Relaxed structures from a DFT study of F on O's site in amorphous In-Zn oxide (In:Zn = 1:5)

They can include metastable forms and reference structures, such as a clean host or a free molecule. Learned potentials proposed many of the starting structures, and made any amorphous part.

A periodic cell (In12O78Zn60), relaxed in r2SCAN:
150
Lattice="12.3083 0 0 0 12.3083 0 0 0 12.3083" pbc="T T T"
O 5.473 7.296 0.073
Zn 6.751 0.17 0.236
Zn 7.515 6.637 0.2
Zn 10.252 7.727 0.216
Zn 8.415 9.972 0.19
O 0.396 0.383 0.347
O 9.789 5.755 0.379
Zn 6.291 3.389 0.474
Zn 9.323 2.054 0.612
O 1.263 5.027 0.621
O 2.833 7.763 1.106
Zn 11.166 11.748 1.119
O 5.181 11.593 1.222
O 3.095 1.547 1.289
O 4.714 4.539 1.251
O 11.788 7.456 1.429
In 11.704 5.358 1.543
O 9.097 8.671 1.539
O 7.807 2.976 1.61
O 7.949 11.431 1.591
Zn 4.734 7.976 1.733
In 0.988 8.888 1.673
Zn 8.736 4.695 1.845
In 2.857 5.726 1.788
Zn 1.47 0.623 1.956
O 10.255 0.958 1.974
O 7.453 6.129 2.124
Zn 3.817 3.036 2.321
O 11.881 10.333 2.34
Zn 6.44 10.635 2.397
O 2.469 11.277 2.613
O 10.401 4.08 2.671
In 4.169 0.168 2.82
O 6.121 8.805 2.787
Zn 5.761 5.417 2.908
Zn 7.888 7.847 2.887
Zn 10.162 9.483 2.861
Zn 8.938 12.285 3.022
O 2.581 4.213 3.146
Zn 11.091 2.22 3.187
O 4.274 6.656 3.174
O 5.117 1.973 3.365
Zn 7.018 2.589 3.394
O 0.373 1.056 3.551
O 1.585 8.379 3.623
O 12.153 5.699 3.756
Zn 11.944 11.505 3.936
O 10.042 11.037 4.126
O 6.424 4.233 4.194
Zn 2.261 10.185 4.193
O 5.665 11.261 4.237
O 8.087 1.198 4.278
Zn 1.298 4.636 4.438
Zn 0.063 7.472 4.356
O 8.907 8.342 4.444
Zn 10.536 4.76 4.547
Zn 3.101 7.345 4.554
Zn 5.539 9.166 4.6
O 3.4 0.746 4.992
O 10.762 2.793 5.051
O 3.664 9.189 5.159
Zn 4.704 2.286 5.339
O 1.014 11.234 5.309
In 1.429 1.04 5.432
Zn 7.074 12.261 5.351
Zn 9.118 2.059 5.727
O 1.361 3.196 5.73
O 2.081 6.13 5.706
O 11.652 8.643 5.656
In 9.744 9.798 5.828
Zn 4.5 11.747 5.828
Zn 8.141 7.293 5.947
O 9.869 5.815 5.984
Zn 6.317 4.447 6.077
O 6.32 8.373 6.149
O 8.026 10.969 6.449
O 5.796 1.028 6.485
Zn 11.938 2.787 6.596
O 7.907 3.347 6.563
O 4.487 3.758 6.671
Zn 2.689 4.464 6.675
Zn 0.376 10.016 6.726
Zn 10.922 7.224 6.852
O 7.164 5.933 7
Zn 3.729 9.197 7.121
Zn 6.601 9.952 7.249
O 11.06 10.998 7.216
Zn 1.807 7.27 7.325
O 9.343 8.293 7.365
O 0.684 1.24 7.497
O 9.145 1.211 7.516
O 4.736 10.85 7.509
In 8.98 4.785 7.642
Zn 5.789 7.134 7.643
Zn 7.17 1.935 7.737
O 3.79 7.291 7.702
O 1.851 9.277 7.741
O 10.888 3.712 7.903
Zn 9.293 11.675 7.871
O 0.07 6.766 8.005
Zn 4.9 0.395 8.379
Zn 0.027 4.85 8.398
O 1.858 4.191 8.47
Zn 12.054 12.13 8.543
Zn 1.815 2.198 8.792
Zn 4.487 3.482 8.779
Zn 10.099 2.163 8.937
O 6.357 3.409 9.038
O 6.921 9.162 8.967
O 3.699 1.713 9.117
O 6.662 0.514 9.165
O 8.927 6.018 9.414
Zn 3.683 6.398 9.426
In 8.971 8.331 9.442
Zn 2.381 10.049 9.479
O 9.122 10.71 9.53
O 5.68 6.624 9.595
Zn 7.071 5.12 9.725
Zn 7.207 11.085 9.733
O 8.83 3.317 9.795
O 0.659 10.929 9.79
O 11.138 0.906 9.958
Zn 0.006 7.101 9.982
O 11.968 5.158 10.345
O 1.955 6.82 10.337
Zn 7.169 2.116 10.379
O 3.797 4.639 10.466
O 10.858 8.171 10.609
O 3.865 9.303 10.589
In 5.939 8.484 10.693
O 1.601 2.485 10.817
Zn 9.694 12.145 10.798
In 1.671 4.639 10.888
In 9.989 4.638 10.908
Zn 11.689 9.901 10.932
O 3.203 11.937 11.022
In 3.542 1.64 11.435
O 8.057 8.175 11.39
Zn 12.118 1.879 11.483
O 6.509 10.541 11.477
O 8.31 0.97 11.605
Zn 2.552 8.198 11.558
Zn 1.438 11.495 11.599
O 6.958 4.906 11.689
Zn 5.034 5.482 11.716
O 5.631 1.844 11.818
Zn 4.54 10.855 11.822
O 1.119 9.56 12.01
O 10.283 10.743 12.04
O 10.8 3.096 12.174

A periodic cell (FIn12O77Zn60, charge +1), relaxed in r2SCAN:
150
Lattice="12.3083 0 0 0 12.3083 0 0 0 12.3083" pbc="T T T"
O 5.458 7.294 0.063
Zn 10.178 7.71 0.14
Zn 7.444 6.646 0.211
Zn 8.437 9.956 0.223
Zn 6.763 0.148 0.265
O 0.381 0.373 0.35
O 9.884 5.766 0.413
Zn 6.289 3.388 0.48
Zn 9.352 2.088 0.622
O 1.277 5.059 0.564
O 2.846 7.81 1.119
Zn 11.152 11.733 1.132
O 4.69 4.535 1.244
O 5.17 11.573 1.235
O 3.081 1.5 1.314
F 11.968 7.461 1.268
In 11.698 5.088 1.418
O 7.81 2.982 1.606
O 9.188 8.625 1.557
O 7.958 11.382 1.619
Zn 4.745 7.974 1.739
In 1.217 9.177 1.742
In 2.824 5.756 1.791
Zn 8.712 4.706 1.885
Zn 1.443 0.615 1.957
O 10.252 0.952 1.975
O 7.442 6.135 2.124
Zn 3.792 3.03 2.32
O 11.857 10.313 2.363
Zn 6.425 10.629 2.422
O 2.413 11.138 2.574
O 10.356 4.026 2.692
In 4.126 0.133 2.816
O 6.136 8.786 2.796
Zn 5.737 5.402 2.9
Zn 7.906 7.845 2.882
Zn 10.129 9.508 2.925
Zn 8.929 12.292 3.028
O 2.515 4.201 3.093
Zn 11.067 2.171 3.235
O 4.259 6.646 3.171
O 5.094 1.955 3.351
Zn 6.997 2.57 3.377
O 0.379 1.034 3.559
O 12.142 5.721 3.609
O 1.584 8.386 3.636
Zn 11.946 11.492 3.963
O 6.412 4.218 4.177
O 10.041 11.071 4.159
O 5.65 11.253 4.245
O 8.076 1.201 4.282
Zn 0.07 7.455 4.343
Zn 2.272 10.184 4.302
Zn 1.256 4.644 4.407
O 8.912 8.387 4.435
Zn 10.554 4.769 4.511
Zn 3.098 7.334 4.561
Zn 5.549 9.163 4.608
O 3.381 0.703 4.947
O 10.761 2.794 5.071
O 3.679 9.162 5.179
Zn 4.704 2.274 5.318
O 1.011 11.244 5.343
In 1.425 1.056 5.445
Zn 7.07 12.26 5.357
O 11.661 8.651 5.636
Zn 9.107 2.066 5.734
O 1.334 3.211 5.715
O 2.036 6.123 5.681
Zn 4.504 11.755 5.846
O 9.904 5.836 5.938
Zn 8.136 7.336 5.928
In 9.752 9.822 5.856
Zn 6.307 4.441 6.058
O 6.331 8.394 6.166
O 5.783 1.029 6.489
O 8.026 10.982 6.468
Zn 11.922 2.792 6.622
O 7.901 3.356 6.566
O 4.473 3.751 6.655
Zn 2.668 4.457 6.663
Zn 10.938 7.239 6.834
Zn 0.37 10.011 6.756
O 7.174 5.944 6.943
Zn 3.745 9.186 7.142
O 11.06 11.004 7.239
Zn 1.81 7.262 7.317
Zn 6.602 9.968 7.274
O 9.351 8.289 7.364
O 9.138 1.227 7.533
O 0.678 1.255 7.506
O 4.735 10.85 7.524
In 8.981 4.833 7.577
Zn 5.8 7.123 7.629
Zn 7.165 1.941 7.749
O 3.795 7.267 7.675
O 1.858 9.266 7.744
O 10.846 3.726 7.919
Zn 9.287 11.693 7.89
O 0.07 6.77 7.999
Zn 4.904 0.385 8.406
Zn 0.002 4.856 8.388
O 1.83 4.187 8.464
Zn 12.046 12.151 8.561
Zn 1.827 2.195 8.799
Zn 4.516 3.476 8.757
Zn 10.072 2.179 8.96
O 6.384 3.399 9.043
O 6.946 9.173 8.988
O 3.709 1.721 9.121
O 6.669 0.511 9.185
O 8.932 5.992 9.401
Zn 3.708 6.41 9.415
In 8.978 8.347 9.439
Zn 2.387 10.044 9.477
O 9.139 10.715 9.544
O 5.707 6.631 9.577
Zn 7.085 5.103 9.736
O 0.657 10.927 9.782
Zn 7.224 11.09 9.765
O 11.143 0.937 9.992
O 8.839 3.256 9.956
Zn 0.026 7.105 9.97
O 11.973 5.164 10.342
O 1.971 6.827 10.322
Zn 7.179 2.095 10.416
O 3.816 4.642 10.427
O 10.874 8.166 10.612
O 3.866 9.295 10.588
In 5.937 8.484 10.687
O 1.619 2.483 10.83
In 1.695 4.64 10.833
Zn 9.709 12.145 10.821
In 9.999 4.66 10.904
Zn 11.702 9.901 10.949
O 3.216 11.937 11.012
In 3.556 1.634 11.438
O 8.095 8.155 11.416
Zn 12.132 1.9 11.506
O 6.517 10.523 11.498
Zn 2.537 8.194 11.563
Zn 1.434 11.537 11.557
O 8.332 0.951 11.663
O 6.953 4.913 11.7
Zn 5.018 5.465 11.716
O 5.636 1.831 11.839
Zn 4.543 10.845 11.821
O 1.134 9.592 12.022
O 10.287 10.725 12.05
O 10.904 3.192 12.293

A periodic cell (FIn12O77Zn60, charge +1), relaxed in HSE06:
150
Lattice="12.3083 0 0 0 12.3083 0 0 0 12.3083" pbc="T T T"
O 5.449 7.31 0.054
Zn 10.169 7.693 0.135
Zn 7.421 6.653 0.211
Zn 8.452 9.958 0.236
Zn 6.769 0.142 0.285
O 0.389 0.374 0.347
O 9.901 5.749 0.4
Zn 6.285 3.394 0.481
Zn 9.354 2.088 0.625
O 1.27 5.062 0.557
O 2.833 7.794 1.126
Zn 11.164 11.736 1.13
O 4.681 4.542 1.234
O 5.171 11.587 1.244
O 3.083 1.505 1.312
F 11.963 7.47 1.269
In 11.697 5.044 1.398
O 7.807 2.989 1.606
O 9.194 8.621 1.558
O 7.956 11.365 1.641
Zn 4.742 7.958 1.743
In 1.187 9.146 1.733
In 2.822 5.747 1.777
Zn 8.716 4.71 1.868
Zn 1.447 0.614 1.957
O 10.254 0.949 1.979
O 7.445 6.14 2.125
Zn 3.789 3.033 2.315
O 11.862 10.312 2.362
Zn 6.407 10.63 2.428
O 2.431 11.163 2.576
O 10.36 4.028 2.682
In 4.125 0.147 2.81
O 6.129 8.785 2.8
Zn 5.739 5.399 2.898
Zn 7.905 7.856 2.881
Zn 10.131 9.508 2.928
Zn 8.936 12.292 3.034
O 2.505 4.205 3.07
Zn 11.069 2.172 3.238
O 4.248 6.632 3.16
O 5.084 1.95 3.349
Zn 6.992 2.566 3.376
O 0.381 1.035 3.566
O 12.143 5.708 3.605
O 1.573 8.392 3.621
Zn 11.948 11.493 3.962
O 6.387 4.205 4.18
O 10.046 11.062 4.164
O 8.077 1.2 4.287
Zn 0.08 7.442 4.339
Zn 2.269 10.188 4.277
O 5.652 11.256 4.253
Zn 1.267 4.642 4.4
O 8.901 8.395 4.446
Zn 10.567 4.77 4.507
Zn 3.094 7.335 4.546
Zn 5.548 9.171 4.613
O 3.377 0.712 4.956
O 10.759 2.799 5.071
O 3.672 9.161 5.159
Zn 4.702 2.272 5.322
O 1.018 11.247 5.336
In 1.428 1.053 5.441
Zn 7.075 12.26 5.364
O 11.653 8.642 5.627
Zn 9.105 2.075 5.738
O 1.332 3.203 5.706
O 2.037 6.124 5.676
Zn 4.511 11.767 5.842
O 9.912 5.842 5.936
Zn 8.124 7.361 5.948
In 9.753 9.819 5.856
Zn 6.314 4.445 6.059
O 6.313 8.402 6.179
O 5.789 1.03 6.492
O 8.03 10.971 6.466
Zn 11.923 2.785 6.621
O 7.913 3.371 6.575
O 4.473 3.753 6.66
Zn 2.664 4.447 6.66
Zn 0.366 10.01 6.733
Zn 10.931 7.249 6.84
O 7.174 5.951 6.943
Zn 3.741 9.184 7.115
O 11.058 10.999 7.237
Zn 1.805 7.262 7.313
Zn 6.6 9.97 7.285
O 9.351 8.301 7.38
O 9.131 1.229 7.535
O 0.691 1.25 7.495
O 4.729 10.851 7.516
In 8.991 4.851 7.555
Zn 5.795 7.116 7.636
O 3.791 7.269 7.676
O 1.858 9.266 7.727
Zn 7.171 1.951 7.755
O 10.843 3.728 7.912
Zn 9.285 11.69 7.88
O 0.066 6.767 7.998
Zn 4.916 0.385 8.405
Zn 12.306 4.857 8.394
O 1.822 4.185 8.458
Zn 12.051 12.152 8.562
Zn 1.841 2.2 8.796
Zn 4.528 3.469 8.763
Zn 10.059 2.189 8.958
O 6.397 3.395 9.047
O 6.951 9.18 9.002
O 3.717 1.718 9.127
O 6.674 0.504 9.189
O 8.942 5.965 9.387
Zn 3.702 6.427 9.417
In 8.976 8.367 9.445
Zn 2.378 10.029 9.463
O 9.138 10.725 9.546
O 5.706 6.64 9.588
Zn 7.099 5.098 9.741
O 0.661 10.921 9.786
Zn 7.23 11.091 9.794
O 11.145 0.945 9.984
O 8.848 3.233 10.011
Zn 0.016 7.093 9.966
O 11.976 5.153 10.345
O 1.964 6.83 10.33
Zn 7.173 2.078 10.427
O 3.806 4.661 10.418
O 10.867 8.166 10.604
O 3.859 9.294 10.586
In 5.936 8.489 10.685
O 1.638 2.498 10.835
In 1.698 4.645 10.83
Zn 9.719 12.152 10.82
In 10.01 4.651 10.898
Zn 11.7 9.896 10.951
O 3.218 11.95 11.033
In 3.556 1.632 11.444
O 8.101 8.152 11.41
Zn 12.146 1.901 11.502
O 6.505 10.508 11.509
Zn 2.54 8.195 11.572
Zn 1.439 11.528 11.558
O 8.332 0.934 11.68
O 6.943 4.92 11.702
Zn 5.02 5.473 11.706
O 5.625 1.84 11.841
Zn 4.544 10.852 11.821
O 1.133 9.59 12.031
O 10.293 10.732 12.05
O 10.92 3.194 12.3

A periodic cell (In12O78Zn60), relaxed in HSE06:
150
Lattice="12.3083 0 0 0 12.3083 0 0 0 12.3083" pbc="T T T"
O 5.463 7.309 0.065
Zn 7.489 6.642 0.2
Zn 10.24 7.707 0.209
Zn 8.428 9.973 0.2
Zn 6.756 0.164 0.252
O 0.407 0.382 0.346
O 9.809 5.737 0.365
Zn 6.288 3.393 0.477
Zn 9.324 2.047 0.614
O 1.258 5.04 0.617
O 2.822 7.75 1.114
Zn 11.18 11.749 1.117
O 4.707 4.546 1.244
O 5.181 11.605 1.229
O 3.099 1.558 1.287
O 11.777 7.446 1.431
In 11.711 5.363 1.549
O 9.103 8.666 1.539
O 7.806 2.982 1.611
O 7.948 11.417 1.609
Zn 4.734 7.962 1.736
In 0.966 8.864 1.664
Zn 8.746 4.696 1.824
In 2.86 5.722 1.775
Zn 1.475 0.634 1.956
O 10.259 0.954 1.98
O 7.46 6.132 2.124
Zn 3.813 3.044 2.321
O 11.887 10.328 2.339
Zn 6.423 10.638 2.403
O 2.49 11.311 2.626
O 10.415 4.092 2.66
In 4.175 0.185 2.814
O 6.117 8.805 2.791
Zn 5.767 5.414 2.907
Zn 7.889 7.856 2.885
Zn 10.164 9.487 2.859
Zn 8.945 12.286 3.028
O 2.568 4.223 3.123
Zn 11.095 2.227 3.185
O 4.269 6.644 3.165
O 5.107 1.972 3.365
Zn 7.013 2.586 3.393
O 0.374 1.059 3.559
O 1.577 8.387 3.606
O 12.155 5.699 3.759
Zn 11.946 11.505 3.932
O 10.047 11.027 4.13
O 6.405 4.223 4.199
Zn 2.259 10.19 4.176
O 5.667 11.266 4.244
O 8.087 1.198 4.283
Zn 1.308 4.639 4.434
Zn 0.074 7.471 4.355
Zn 10.546 4.762 4.547
Zn 3.098 7.348 4.537
O 8.895 8.348 4.455
Zn 5.54 9.173 4.603
O 3.396 0.757 5.008
O 10.758 2.799 5.049
O 3.661 9.186 5.139
Zn 4.703 2.284 5.348
O 1.019 11.239 5.302
In 1.433 1.038 5.426
Zn 7.079 12.261 5.359
Zn 9.116 2.067 5.731
O 1.357 3.191 5.718
O 2.085 6.133 5.699
O 11.643 8.637 5.651
In 9.743 9.795 5.827
Zn 4.507 11.758 5.824
O 9.873 5.82 5.986
Zn 8.133 7.313 5.968
Zn 6.324 4.451 6.08
O 6.302 8.379 6.162
O 8.03 10.957 6.446
O 5.802 1.029 6.49
Zn 11.938 2.78 6.592
O 7.92 3.362 6.573
O 4.487 3.761 6.675
Zn 2.684 4.455 6.67
Zn 0.371 10.016 6.705
Zn 10.915 7.232 6.858
O 7.165 5.937 7.004
Zn 3.727 9.194 7.096
O 11.058 10.995 7.213
Zn 1.803 7.269 7.322
Zn 6.601 9.95 7.26
O 9.343 8.305 7.379
O 0.695 1.236 7.484
O 9.137 1.21 7.514
O 4.731 10.85 7.501
In 8.99 4.8 7.628
Zn 7.175 1.944 7.743
Zn 5.784 7.127 7.654
O 3.787 7.292 7.705
O 1.852 9.276 7.723
O 10.887 3.714 7.896
Zn 9.291 11.669 7.861
O 0.066 6.761 8.003
Zn 4.911 0.393 8.379
Zn 0.027 4.848 8.403
O 1.854 4.187 8.46
Zn 12.058 12.13 8.54
Zn 1.828 2.201 8.789
Zn 4.494 3.474 8.785
Zn 10.085 2.171 8.93
O 6.362 3.402 9.041
O 6.925 9.163 8.98
O 3.704 1.708 9.125
O 6.666 0.504 9.169
O 8.937 6.005 9.402
Zn 3.676 6.412 9.431
In 8.966 8.331 9.447
Zn 2.371 10.029 9.464
O 9.12 10.716 9.531
O 5.678 6.628 9.609
Zn 7.087 5.109 9.73
O 8.829 3.313 9.82
O 0.662 10.921 9.792
Zn 7.214 11.082 9.759
O 11.137 0.91 9.943
Zn 12.305 7.087 9.977
O 11.973 5.146 10.347
O 1.947 6.823 10.345
Zn 7.159 2.1 10.386
O 3.784 4.655 10.461
O 10.851 8.17 10.601
O 3.858 9.3 10.588
In 5.938 8.486 10.691
O 1.617 2.499 10.823
Zn 9.701 12.149 10.793
In 1.672 4.644 10.892
In 10.002 4.62 10.905
Zn 11.684 9.895 10.933
O 3.204 11.95 11.044
In 3.54 1.638 11.442
O 8.058 8.171 11.386
Zn 12.128 1.874 11.475
O 6.497 10.526 11.487
O 8.306 0.955 11.615
Zn 2.551 8.198 11.569
Zn 1.442 11.484 11.598
O 6.95 4.909 11.692
Zn 5.037 5.487 11.703
O 5.62 1.851 11.821
Zn 4.541 10.861 11.82
O 1.112 9.554 12.02
O 10.288 10.752 12.04
O 10.796 3.078 12.16

A periodic cell (FIn12O77Zn60, charge -1), relaxed in r2SCAN:
150
Lattice="12.3083 0 0 0 12.3083 0 0 0 12.3083" pbc="T T T"
O 5.498 7.292 0.048
Zn 10.191 7.599 0.115
Zn 6.772 0.147 0.236
Zn 7.446 6.632 0.162
O 0.469 0.376 0.314
Zn 8.52 9.887 0.277
O 9.78 5.674 0.369
Zn 6.291 3.378 0.475
Zn 9.315 2.056 0.639
O 1.197 4.638 0.613
O 3.541 9.255 0.913
F 11.938 7.183 1.099
Zn 11.212 11.799 1.085
O 4.822 4.494 1.269
O 3.133 1.599 1.371
In 11.643 5.015 1.366
O 5.322 11.826 1.419
In 2.774 5.867 1.548
O 7.797 2.937 1.62
O 9.34 8.558 1.598
O 8.046 11.307 1.595
Zn 4.865 8.09 1.722
In 1.576 9.614 1.73
Zn 1.47 0.773 1.939
Zn 8.651 4.692 1.9
O 10.268 0.946 1.985
O 7.462 6.179 2.083
O 12.001 10.426 2.316
Zn 3.793 3.162 2.356
Zn 6.484 10.702 2.504
O 10.31 4.016 2.693
O 2.436 11.361 2.747
O 6.293 8.85 2.839
Zn 10.306 9.572 2.797
Zn 5.729 5.474 2.877
Zn 8.002 7.832 2.902
In 4.179 0.276 2.951
Zn 8.938 12.274 3.018
O 2.657 4.469 3.098
O 4.337 6.812 3.097
Zn 11.047 2.205 3.231
Zn 6.989 2.626 3.422
O 0.383 1.107 3.549
O 5.063 2.108 3.51
O 1.646 8.469 3.494
O 12.08 5.729 3.612
Zn 11.962 11.561 3.937
O 6.587 4.367 4.141
O 10.078 11.018 4.109
Zn 0.132 7.503 4.185
O 8.063 1.178 4.266
Zn 1.266 4.689 4.312
O 5.641 11.277 4.306
Zn 2.297 10.221 4.406
Zn 10.524 4.791 4.511
Zn 3.106 7.332 4.457
O 8.854 8.299 4.537
Zn 5.561 9.093 4.601
O 3.389 0.709 5.069
O 10.74 2.791 5.07
O 3.691 9.163 5.192
In 1.417 1.078 5.446
O 0.973 11.271 5.351
Zn 7.068 12.261 5.392
Zn 4.664 2.271 5.463
O 1.338 3.243 5.641
O 2.025 6.153 5.595
O 11.655 8.6 5.557
Zn 9.102 2.041 5.731
In 9.723 9.765 5.809
Zn 4.513 11.71 5.91
Zn 6.307 4.427 6.017
O 9.871 5.774 5.994
Zn 8.091 7.279 5.999
O 6.262 8.35 6.221
O 5.784 1 6.541
O 8.008 10.931 6.454
Zn 11.948 2.843 6.582
O 7.875 3.312 6.556
Zn 2.654 4.502 6.633
O 4.465 3.798 6.677
Zn 0.307 9.973 6.699
Zn 10.924 7.207 6.795
O 7.141 5.892 7
Zn 1.75 7.216 7.233
Zn 3.743 9.124 7.168
O 11.02 10.965 7.217
Zn 6.591 9.922 7.306
O 9.355 8.276 7.387
O 9.128 1.172 7.504
O 0.668 1.251 7.486
In 8.95 4.758 7.632
Zn 5.697 7.027 7.615
O 1.794 9.192 7.62
O 4.724 10.802 7.574
O 3.717 7.19 7.651
Zn 7.149 1.93 7.77
O 10.852 3.682 7.906
Zn 9.242 11.635 7.893
O 0.038 6.735 7.997
O 1.818 4.146 8.416
Zn 12.304 4.826 8.407
Zn 4.904 0.337 8.469
Zn 12.049 12.103 8.519
Zn 1.837 2.171 8.786
Zn 4.456 3.535 8.836
Zn 10.112 2.107 8.911
O 6.344 3.408 9.025
O 6.947 9.209 9.046
O 3.717 1.695 9.139
O 6.683 0.497 9.199
O 8.887 5.978 9.416
In 8.945 8.34 9.455
Zn 2.216 9.724 9.461
Zn 3.629 6.689 9.551
O 5.682 6.672 9.568
O 9.1 10.724 9.577
Zn 6.986 5.15 9.703
O 0.65 10.849 9.741
O 8.83 3.212 9.812
Zn 7.176 11.085 9.871
O 11.172 0.887 9.968
Zn 12.292 7.051 9.997
O 11.92 5.097 10.341
O 3.703 8.818 10.255
Zn 7.163 2.116 10.395
O 3.787 4.693 10.416
O 1.851 6.783 10.486
O 10.838 8.139 10.592
In 5.837 8.541 10.695
O 1.633 2.427 10.792
Zn 9.719 12.137 10.817
In 1.68 4.607 10.871
In 9.928 4.596 10.87
Zn 11.704 9.834 11.007
O 3.304 11.862 11.204
In 3.576 1.591 11.462
Zn 12.15 1.905 11.482
O 8.12 8.218 11.467
O 6.311 10.525 11.547
Zn 1.463 11.498 11.452
O 8.328 0.937 11.643
O 6.944 4.896 11.656
O 5.653 1.84 11.791
Zn 4.972 5.469 11.76
Zn 2.614 8.077 11.824
O 1.107 9.537 12.006
O 10.324 10.739 12.062
O 10.825 3.107 12.233
Zn 4.422 10.76 12.306

A periodic cell (FIn12O77Zn60, charge -1), relaxed in HSE06:
150
Lattice="12.3083 0 0 0 12.3083 0 0 0 12.3083" pbc="T T T"
O 5.469 7.301 0.04
Zn 4.404 10.777 0.043
Zn 7.429 6.642 0.139
Zn 10.219 7.544 0.117
Zn 6.778 0.096 0.262
O 9.741 5.631 0.301
Zn 8.582 9.869 0.34
O 0.45 0.366 0.353
Zn 6.28 3.394 0.502
O 1.189 4.498 0.545
Zn 9.295 2.035 0.667
O 3.539 9.242 0.939
F 12.004 6.95 0.982
Zn 11.222 11.745 1.138
In 11.568 4.81 1.16
O 4.859 4.552 1.312
In 2.445 5.992 1.336
O 3.093 1.736 1.443
O 5.289 11.889 1.41
O 7.79 2.95 1.635
O 9.437 8.534 1.597
O 8.022 11.269 1.622
Zn 4.872 8.067 1.733
In 1.614 9.624 1.773
Zn 8.642 4.697 1.91
Zn 1.483 0.768 1.956
O 10.268 0.922 2
O 7.507 6.223 2.061
Zn 3.721 3.361 2.395
O 12.012 10.349 2.365
Zn 6.424 10.766 2.59
O 10.337 4.017 2.659
O 2.458 11.391 2.731
O 6.322 8.903 2.794
Zn 5.802 5.495 2.857
Zn 8.009 7.902 2.864
Zn 10.315 9.48 2.938
In 4.197 0.407 2.952
Zn 8.917 12.26 3.03
O 2.644 4.848 3.126
Zn 11.025 2.183 3.255
Zn 6.95 2.643 3.449
O 4.672 7.003 3.441
O 4.966 2.281 3.55
O 1.753 8.369 3.508
O 0.379 1.099 3.576
O 12.078 5.74 3.688
Zn 11.954 11.556 3.936
O 6.678 4.416 4.144
O 10.077 11.03 4.134
Zn 2.981 6.713 4.17
Zn 0.175 7.5 4.234
O 5.707 11.639 4.18
O 8.095 1.228 4.259
Zn 1.166 4.6 4.337
Zn 2.302 10.169 4.375
Zn 10.522 4.825 4.493
O 8.936 8.333 4.496
Zn 5.409 8.552 4.508
O 3.409 0.677 5.117
O 10.753 2.841 5.066
O 3.877 9.585 5.227
O 0.975 11.233 5.325
Zn 7.064 0.039 5.428
In 1.447 1.009 5.449
Zn 4.649 2.211 5.532
O 1.36 3.172 5.62
O 11.655 8.617 5.553
Zn 9.113 2.074 5.724
O 1.983 6.053 5.67
Zn 4.502 11.456 5.725
In 9.705 9.797 5.836
Zn 6.313 4.431 6.009
O 9.857 5.826 5.979
Zn 8.123 7.294 5.98
O 6.298 8.314 6.19
O 8 10.951 6.448
O 5.838 1.069 6.595
Zn 11.95 2.786 6.586
O 7.905 3.341 6.562
O 4.467 3.802 6.697
Zn 2.639 4.426 6.668
Zn 0.298 9.98 6.686
Zn 10.926 7.24 6.802
O 7.147 5.897 6.994
Zn 3.755 9.156 7.137
Zn 1.774 7.23 7.224
O 11.009 10.954 7.245
Zn 6.569 9.913 7.256
O 9.358 8.301 7.402
O 0.671 1.217 7.473
O 9.164 1.18 7.483
In 8.953 4.799 7.585
Zn 5.727 7.046 7.627
O 3.736 7.238 7.639
O 1.803 9.206 7.591
O 4.773 10.832 7.57
Zn 7.19 1.974 7.797
O 10.841 3.689 7.881
Zn 9.207 11.648 7.897
O 0.047 6.745 7.995
Zn 4.954 0.366 8.354
O 1.761 4.098 8.435
Zn 12.268 4.843 8.392
Zn 12.029 12.087 8.54
Zn 1.864 2.11 8.781
Zn 4.489 3.505 8.849
Zn 10.11 2.112 8.9
O 6.368 3.423 9.038
O 6.936 9.202 9.026
O 3.738 1.681 9.136
O 6.709 0.514 9.209
O 8.884 5.946 9.388
Zn 2.226 9.753 9.415
Zn 3.634 6.718 9.542
In 8.936 8.41 9.466
O 5.672 6.694 9.576
O 9.07 10.732 9.584
Zn 6.971 5.165 9.705
O 0.654 10.836 9.763
O 8.83 3.138 9.872
Zn 7.126 11.083 9.863
O 11.16 0.879 9.972
Zn 12.285 7.027 9.997
O 3.685 8.834 10.245
O 11.902 5.074 10.345
Zn 7.136 2.092 10.423
O 3.783 4.699 10.416
O 1.849 6.756 10.479
O 10.835 8.131 10.591
In 5.828 8.556 10.692
O 1.642 2.389 10.786
In 1.685 4.558 10.771
In 9.886 4.589 10.806
Zn 9.697 12.134 10.831
Zn 11.703 9.817 11.027
O 3.261 11.892 11.289
In 3.577 1.596 11.489
Zn 12.156 1.86 11.478
O 8.12 8.24 11.468
O 6.238 10.522 11.518
Zn 1.436 11.489 11.483
O 8.313 0.912 11.687
O 6.918 4.907 11.655
O 5.62 1.882 11.801
Zn 4.955 5.465 11.79
Zn 2.59 8.147 11.785
O 1.088 9.536 12.066
O 10.34 10.75 12.065
O 10.826 3.089 12.223
